Relaxed structures from a DFT study of H2S adsorbed on fluorinated α-Al2O3(0001), with 15.3 bridging F per nm²

They can include metastable forms and reference structures, such as a clean host or a free molecule. Learned potentials proposed many of the starting structures, and made any amorphous part.

A slab (Al42F42H2O42S), relaxed in r2SCAN+rVV10 with the first 28 atoms held:
129
Lattice="12.5758 0 0 -6.2879 10.891 0 0 0 23" pbc="T T F"
F 10.91 0.639 5
F 1.387 1.123 5.001
F 3.873 1.349 5.001
F 6.419 2.195 5.001
F 9.472 2.679 5
F -0.618 2.905 5
F 1.928 3.751 5
F 4.981 4.235 5
F 7.466 4.461 5
F -2.563 5.307 5
F 0.489 5.791 5
F 2.975 6.017 5
F 5.521 6.863 5
F -4.002 7.347 5
F -1.516 7.573 5
F 1.03 8.419 5.001
F 4.082 8.903 5
F 6.568 9.129 5
F -3.462 9.975 5
F -0.409 10.459 5
F 2.077 10.684 5
Al 5.391 1.038 5.824
Al 0.899 2.593 5.824
Al 8.984 4.149 5.824
Al 4.492 5.705 5.824
Al 0.001 7.261 5.824
Al -4.49 8.817 5.824
Al 3.594 10.373 5.824
Al 2.696 0.519 6.153
Al 10.78 2.075 6.152
Al 6.289 3.631 6.152
Al 1.797 5.186 6.152
Al -2.694 6.742 6.152
Al 5.39 8.299 6.152
Al 0.899 9.854 6.153
O 4.28 0.076 7.066
O 6.778 0.556 7.066
O 9.605 0.924 7.066
O -0.212 1.632 7.066
O 2.287 2.112 7.066
O 5.113 2.48 7.066
O 7.873 3.188 7.066
O 10.371 3.668 7.066
O 0.622 4.035 7.066
O 3.382 4.744 7.065
O 5.88 5.224 7.065
O 8.706 5.592 7.066
O -1.11 6.3 7.065
O 1.389 6.78 7.066
O 4.215 7.148 7.066
O 6.975 7.856 7.065
O -3.103 8.336 7.066
O -0.276 8.704 7.066
O 2.484 9.412 7.066
O 4.982 9.891 7.066
O -4.767 10.259 7.066
Al 0.001 0 7.881
Al 8.086 1.556 7.881
Al 3.594 3.112 7.881
Al -0.897 4.668 7.881
Al 7.187 6.224 7.879
Al 2.696 7.78 7.882
Al -1.795 9.335 7.881
Al 5.39 1.037 8.425
Al 0.899 2.593 8.426
Al 8.984 4.149 8.426
Al 4.492 5.705 8.425
Al 0.001 7.261 8.425
Al -4.49 8.817 8.425
Al 3.594 10.372 8.426
O 8.362 0.113 9.242
O 11.188 0.482 9.242
O 1.112 0.961 9.242
O 3.871 1.669 9.242
O 6.697 2.038 9.242
O 9.197 2.517 9.242
O -0.621 3.224 9.241
O 2.206 3.594 9.241
O 4.707 4.073 9.241
O 7.463 4.78 9.243
O -2.286 5.15 9.242
O 0.213 5.628 9.24
O 2.972 6.337 9.24
O 5.8 6.706 9.24
O 8.3 7.185 9.241
O -1.519 7.892 9.241
O 1.308 8.262 9.242
O 3.807 8.741 9.242
O 6.566 9.447 9.241
O -3.184 9.818 9.242
O -0.684 10.296 9.242
Al 2.695 0.518 10.164
Al 10.78 2.075 10.163
Al 6.288 3.629 10.16
Al 1.796 5.188 10.159
Al -2.692 6.742 10.163
Al 5.391 8.299 10.16
Al 0.9 9.854 10.164
Al 0.001 0 10.477
Al 8.085 1.556 10.477
Al 3.593 3.11 10.476
Al -0.897 4.667 10.477
Al 7.19 6.226 10.472
Al 2.695 7.779 10.48
Al -1.795 9.336 10.477
F 7.056 0.402 11.31
F 9.6 1.243 11.311
F -0.485 1.468 11.31
F 2.564 1.957 11.31
F 5.109 2.803 11.312
F 7.598 3.026 11.31
F -1.926 3.513 11.31
F 0.619 4.353 11.308
F 3.112 4.585 11.304
F 6.158 5.074 11.314
F 8.701 5.91 11.311
F -1.383 6.136 11.31
F 1.664 6.623 11.307
F 4.214 7.461 11.306
F 6.701 7.69 11.311
F -2.824 8.18 11.31
F -0.281 9.022 11.31
F 2.211 9.249 11.31
F 5.26 9.735 11.31
F -4.773 10.577 11.31
F -2.282 10.804 11.31
H 4.702 5.566 13.383
S 3.662 5.488 14.225
H 4.421 5.828 15.278

A slab (Al42F42H2O42S), relaxed in r2SCAN+rVV10 with the first 28 atoms held:
129
Lattice="12.5758 0 0 -6.2879 10.891 0 0 0 23" pbc="T T F"
F 10.91 0.639 5
F 1.387 1.123 5.001
F 3.873 1.349 5.001
F 6.419 2.195 5.001
F 9.472 2.679 5
F -0.618 2.905 5
F 1.928 3.751 5
F 4.981 4.235 5
F 7.466 4.461 5
F -2.563 5.307 5
F 0.489 5.791 5
F 2.975 6.017 5
F 5.521 6.863 5
F -4.002 7.347 5
F -1.516 7.573 5
F 1.03 8.419 5.001
F 4.082 8.903 5
F 6.568 9.129 5
F -3.462 9.975 5
F -0.409 10.459 5
F 2.077 10.684 5
Al 5.391 1.038 5.824
Al 0.899 2.593 5.824
Al 8.984 4.149 5.824
Al 4.492 5.705 5.824
Al 0.001 7.261 5.824
Al -4.49 8.817 5.824
Al 3.594 10.373 5.824
Al 2.696 0.519 6.153
Al 10.78 2.075 6.152
Al 6.289 3.631 6.153
Al 1.797 5.186 6.152
Al -2.694 6.742 6.152
Al 5.391 8.298 6.152
Al 0.899 9.854 6.152
O 4.28 0.076 7.066
O 6.778 0.556 7.066
O 9.605 0.924 7.066
O -0.212 1.632 7.066
O 2.287 2.112 7.066
O 5.113 2.48 7.066
O 7.873 3.188 7.066
O 10.371 3.668 7.066
O 0.622 4.036 7.066
O 3.381 4.744 7.066
O 5.88 5.224 7.066
O 8.707 5.592 7.065
O -1.11 6.3 7.066
O 1.389 6.78 7.066
O 4.215 7.148 7.066
O 6.975 7.856 7.066
O -3.103 8.336 7.066
O -0.276 8.703 7.066
O 2.483 9.412 7.066
O 4.982 9.891 7.066
O -4.767 10.259 7.066
Al 0.001 0 7.881
Al 8.085 1.556 7.882
Al 3.594 3.112 7.881
Al -0.897 4.668 7.881
Al 7.187 6.224 7.881
Al 2.696 7.78 7.881
Al -1.795 9.335 7.879
Al 5.391 1.038 8.425
Al 0.899 2.594 8.426
Al 8.984 4.149 8.425
Al 4.492 5.705 8.426
Al 0.001 7.26 8.425
Al -4.491 8.817 8.426
Al 3.594 10.373 8.426
O 8.362 0.113 9.242
O 11.189 0.482 9.242
O 1.113 0.961 9.242
O 3.87 1.668 9.242
O 6.697 2.038 9.241
O 9.197 2.517 9.242
O -0.621 3.224 9.242
O 2.206 3.594 9.242
O 4.705 4.073 9.241
O 7.464 4.781 9.24
O -2.286 5.15 9.241
O 0.214 5.629 9.242
O 2.972 6.337 9.242
O 5.799 6.707 9.241
O 8.299 7.185 9.242
O -1.52 7.891 9.241
O 1.307 8.262 9.241
O 3.807 8.741 9.242
O 6.565 9.448 9.242
O -3.184 9.818 9.243
O -0.684 10.296 9.241
Al 2.695 0.52 10.161
Al 10.78 2.074 10.164
Al 6.29 3.632 10.159
Al 1.797 5.187 10.164
Al -2.695 6.741 10.163
Al 5.39 8.298 10.163
Al 0.9 9.854 10.16
Al 0.001 0 10.477
Al 8.085 1.557 10.48
Al 3.592 3.113 10.477
Al -0.897 4.667 10.477
Al 7.186 6.223 10.477
Al 2.696 7.78 10.476
Al -1.796 9.332 10.472
F 7.051 0.401 11.307
F 9.6 1.241 11.31
F -0.484 1.469 11.31
F 2.568 1.955 11.311
F 5.11 2.794 11.304
F 7.599 3.028 11.307
F -1.927 3.513 11.31
F 0.617 4.354 11.31
F 3.109 4.582 11.31
F 6.156 5.068 11.308
F 8.701 5.91 11.31
F -1.383 6.136 11.31
F 1.666 6.625 11.31
F 4.21 7.467 11.311
F 6.701 7.692 11.311
F -2.824 8.181 11.311
F -0.283 9.024 11.312
F 2.208 9.249 11.31
F 5.261 9.736 11.311
F -4.77 10.577 11.31
F -2.277 10.802 11.314
H 5.291 0.899 13.346
S 5.579 1.865 14.23
H 5.556 1.003 15.258

A slab (Al42F42H2O42S), relaxed in r2SCAN+rVV10 with the first 28 atoms held:
129
Lattice="12.5758 0 0 -6.2879 10.891 0 0 0 23" pbc="T T F"
F 10.91 0.639 5
F 1.387 1.123 5.001
F 3.873 1.349 5.001
F 6.419 2.195 5.001
F 9.472 2.679 5
F -0.618 2.905 5
F 1.928 3.751 5
F 4.981 4.235 5
F 7.466 4.461 5
F -2.563 5.307 5
F 0.489 5.791 5
F 2.975 6.017 5
F 5.521 6.863 5
F -4.002 7.347 5
F -1.516 7.573 5
F 1.03 8.419 5.001
F 4.082 8.903 5
F 6.568 9.129 5
F -3.462 9.975 5
F -0.409 10.459 5
F 2.077 10.684 5
Al 5.391 1.038 5.824
Al 0.899 2.593 5.824
Al 8.984 4.149 5.824
Al 4.492 5.705 5.824
Al 0.001 7.261 5.824
Al -4.49 8.817 5.824
Al 3.594 10.373 5.824
Al 2.696 0.519 6.153
Al 10.78 2.074 6.152
Al 6.289 3.631 6.152
Al 1.797 5.186 6.152
Al -2.694 6.742 6.152
Al 5.39 8.298 6.152
Al 0.899 9.854 6.153
O 4.28 0.076 7.066
O 6.778 0.556 7.066
O 9.605 0.924 7.066
O -0.212 1.632 7.066
O 2.287 2.112 7.066
O 5.113 2.48 7.066
O 7.873 3.188 7.066
O 10.371 3.668 7.066
O 0.622 4.035 7.065
O 3.382 4.744 7.065
O 5.88 5.224 7.066
O 8.706 5.591 7.066
O -1.11 6.3 7.065
O 1.389 6.78 7.066
O 4.215 7.147 7.066
O 6.975 7.856 7.065
O -3.102 8.336 7.066
O -0.276 8.703 7.066
O 2.483 9.412 7.066
O 4.982 9.891 7.065
O -4.767 10.259 7.066
Al 0.001 0 7.881
Al 8.085 1.556 7.882
Al 3.594 3.112 7.88
Al -0.898 4.668 7.88
Al 7.187 6.224 7.88
Al 2.696 7.78 7.882
Al -1.795 9.335 7.881
Al 5.391 1.037 8.426
Al 0.899 2.592 8.425
Al 8.983 4.149 8.426
Al 4.493 5.706 8.425
Al 0.001 7.262 8.425
Al -4.49 8.817 8.425
Al 3.593 10.373 8.426
O 8.361 0.114 9.241
O 11.189 0.482 9.241
O 1.113 0.961 9.242
O 3.87 1.669 9.241
O 6.697 2.039 9.242
O 9.197 2.517 9.242
O -0.621 3.224 9.242
O 2.206 3.594 9.241
O 4.705 4.074 9.242
O 7.463 4.78 9.243
O -2.286 5.15 9.241
O 0.213 5.628 9.239
O 2.972 6.336 9.241
O 5.801 6.706 9.239
O 8.3 7.184 9.241
O -1.519 7.892 9.241
O 1.308 8.261 9.242
O 3.807 8.74 9.241
O 6.566 9.448 9.24
O -3.183 9.818 9.241
O -0.683 10.296 9.242
Al 2.695 0.518 10.163
Al 10.78 2.074 10.163
Al 6.288 3.631 10.162
Al 1.796 5.188 10.155
Al -2.693 6.743 10.163
Al 5.391 8.299 10.159
Al 0.9 9.854 10.164
Al 0 0 10.477
Al 8.085 1.556 10.477
Al 3.594 3.11 10.474
Al -0.898 4.667 10.475
Al 7.189 6.225 10.474
Al 2.696 7.78 10.481
Al -1.795 9.335 10.477
F 7.055 0.402 11.31
F 9.6 1.243 11.31
F -0.485 1.469 11.31
F 2.564 1.958 11.31
F 5.107 2.802 11.312
F 7.598 3.026 11.31
F -1.926 3.513 11.311
F 0.619 4.356 11.311
F 3.108 4.58 11.31
F 6.155 5.073 11.312
F 8.702 5.91 11.31
F -1.382 6.136 11.31
F 1.661 6.622 11.304
F 4.216 7.458 11.302
F 6.702 7.692 11.309
F -2.824 8.18 11.31
F -0.28 9.021 11.31
F 2.212 9.25 11.309
F 5.259 9.734 11.308
F -4.773 10.577 11.31
F -2.281 10.804 11.31
H 4.175 5.845 13.451
H 2.324 5.498 13.852
S 3.329 6.165 14.442

A slab (Al42F42H2O42S), relaxed in r2SCAN+rVV10 with the first 28 atoms held:
129
Lattice="12.5758 0 0 -6.2879 10.891 0 0 0 23" pbc="T T F"
F 10.91 0.639 5
F 1.387 1.123 5.001
F 3.873 1.349 5.001
F 6.419 2.195 5.001
F 9.472 2.679 5
F -0.618 2.905 5
F 1.928 3.751 5
F 4.981 4.235 5
F 7.466 4.461 5
F -2.563 5.307 5
F 0.489 5.791 5
F 2.975 6.017 5
F 5.521 6.863 5
F -4.002 7.347 5
F -1.516 7.573 5
F 1.03 8.419 5.001
F 4.082 8.903 5
F 6.568 9.129 5
F -3.462 9.975 5
F -0.409 10.459 5
F 2.077 10.684 5
Al 5.391 1.038 5.824
Al 0.899 2.593 5.824
Al 8.984 4.149 5.824
Al 4.492 5.705 5.824
Al 0.001 7.261 5.824
Al -4.49 8.817 5.824
Al 3.594 10.373 5.824
Al 2.696 0.519 6.153
Al 10.78 2.074 6.152
Al 6.289 3.631 6.153
Al 1.798 5.186 6.152
Al -2.694 6.742 6.152
Al 5.39 8.298 6.152
Al 0.899 9.854 6.153
O 4.28 0.076 7.066
O 6.778 0.556 7.066
O 9.605 0.924 7.066
O -0.212 1.632 7.066
O 2.287 2.112 7.066
O 5.114 2.48 7.066
O 7.873 3.188 7.066
O 10.372 3.668 7.066
O 0.622 4.036 7.066
O 3.381 4.744 7.066
O 5.88 5.224 7.065
O 8.707 5.592 7.065
O -1.11 6.3 7.066
O 1.388 6.779 7.066
O 4.215 7.148 7.066
O 6.975 7.856 7.066
O -3.103 8.335 7.066
O -0.276 8.703 7.066
O 2.483 9.412 7.066
O 4.982 9.891 7.065
O -4.767 10.259 7.066
Al 0.001 0 7.88
Al 8.085 1.556 7.884
Al 3.594 3.112 7.881
Al -0.897 4.668 7.88
Al 7.187 6.224 7.88
Al 2.696 7.78 7.882
Al -1.795 9.336 7.882
Al 5.391 1.037 8.426
Al 0.9 2.593 8.425
Al 8.983 4.149 8.425
Al 4.492 5.706 8.425
Al 0.001 7.261 8.426
Al -4.49 8.817 8.426
Al 3.593 10.373 8.425
O 8.362 0.114 9.242
O 11.191 0.482 9.239
O 1.113 0.961 9.242
O 3.87 1.669 9.242
O 6.698 2.038 9.242
O 9.197 2.518 9.241
O -0.621 3.224 9.242
O 2.206 3.594 9.242
O 4.705 4.074 9.24
O 7.463 4.782 9.239
O -2.286 5.149 9.242
O 0.214 5.629 9.242
O 2.972 6.337 9.242
O 5.799 6.707 9.241
O 8.299 7.184 9.243
O -1.519 7.891 9.242
O 1.308 8.262 9.242
O 3.808 8.741 9.242
O 6.565 9.448 9.242
O -3.184 9.817 9.242
O -0.684 10.296 9.242
Al 2.697 0.519 10.164
Al 10.78 2.073 10.155
Al 6.288 3.631 10.159
Al 1.798 5.186 10.163
Al -2.694 6.742 10.162
Al 5.39 8.299 10.163
Al 0.899 9.855 10.165
Al 0.002 0 10.475
Al 8.085 1.556 10.484
Al 3.595 3.112 10.477
Al -0.896 4.668 10.474
Al 7.186 6.225 10.475
Al 2.695 7.78 10.477
Al -1.796 9.335 10.478
F 7.054 0.401 11.31
F 9.607 1.237 11.302
F -0.486 1.469 11.311
F 2.565 1.957 11.311
F 5.111 2.8 11.309
F 7.603 3.035 11.302
F -1.926 3.512 11.311
F 0.617 4.353 11.31
F 3.109 4.581 11.31
F 6.158 5.07 11.31
F 8.7 5.906 11.312
F -1.386 6.133 11.312
F 1.666 6.624 11.31
F 4.211 7.467 11.31
F 6.702 7.693 11.31
F -2.825 8.178 11.31
F -0.281 9.02 11.31
F 2.21 9.248 11.311
F 5.26 9.738 11.31
F -4.773 10.578 11.311
F -2.282 10.803 11.311
H 9.073 3.637 13.514
H 10.204 2.14 13.944
S 9.082 2.675 14.448
